Relaxed crystal structures

KAgF4 (I4/mcm), relaxed in r2SCAN:
{"group": "I4/mcm", "cell": {"a": 5.821, "c": 11.641}, "sites": [["K", "4a", 0, 0, 0.25], ["Ag", "4d", 0, 0.5, 0], ["F", "16l", 0.1679, 0.6679, 0.1146]]}

LiAgF4 (C2/c), relaxed in r2SCAN:
{"group": "C2/c", "cell": {"a": 11.443, "b": 5.887, "c": 4.868, "beta": 118.93}, "sites": [["Li", "4e", 0, 0.1695, 0.25], ["Ag", "4c", 0.25, 0.25, 0], ["F", "8f", 0.1303, 0.3656, 0.5876], ["F", "8f", 0.1087, 0.1034, 0.0425]]}

LiAgF4 (C2/m), relaxed in r2SCAN:
{"group": "C2/m", "cell": {"a": 6.664, "b": 6.342, "c": 3.51, "beta": 98.24}, "sites": [["Li", "2a", 0, 0, 0], ["Ag", "2d", 0, 0.5, 0.5], ["F", "4h", 0, 0.196, 0.5], ["F", "4i", 0.2916, 0, 0.0579]]}

NaCuF4 (C2/m), relaxed in r2SCAN:
{"group": "C2/m", "cell": {"a": 5.7, "b": 5.298, "c": 5.158, "beta": 105.19}, "sites": [["Na", "2a", 0, 0, 0], ["Cu", "2d", 0, 0.5, 0.5], ["F", "8j", 0.1553, 0.2699, 0.7249]]}

CsAgF4 (C2/m), relaxed in r2SCAN:
{"group": "C2/m", "cell": {"a": 6.713, "b": 6.568, "c": 6.203, "beta": 101.82}, "sites": [["Cs", "2a", 0, 0, 0], ["Ag", "2d", 0, 0.5, 0.5], ["F", "8j", 0.1362, 0.2957, 0.6973]]}

AgSbF8 (C2/m), relaxed in r2SCAN:
{"group": "C2/m", "cell": {"a": 7.457, "b": 7.481, "c": 5.533, "beta": 110.88}, "sites": [["Ag", "2a", 0, 0, 0], ["Sb", "2d", 0, 0.5, 0.5], ["F", "4i", 0.8092, 0, 0.1466], ["F", "4i", 0.2168, 0, 0.3545], ["F", "8j", 1.0115, 0.3228, 0.268]]}
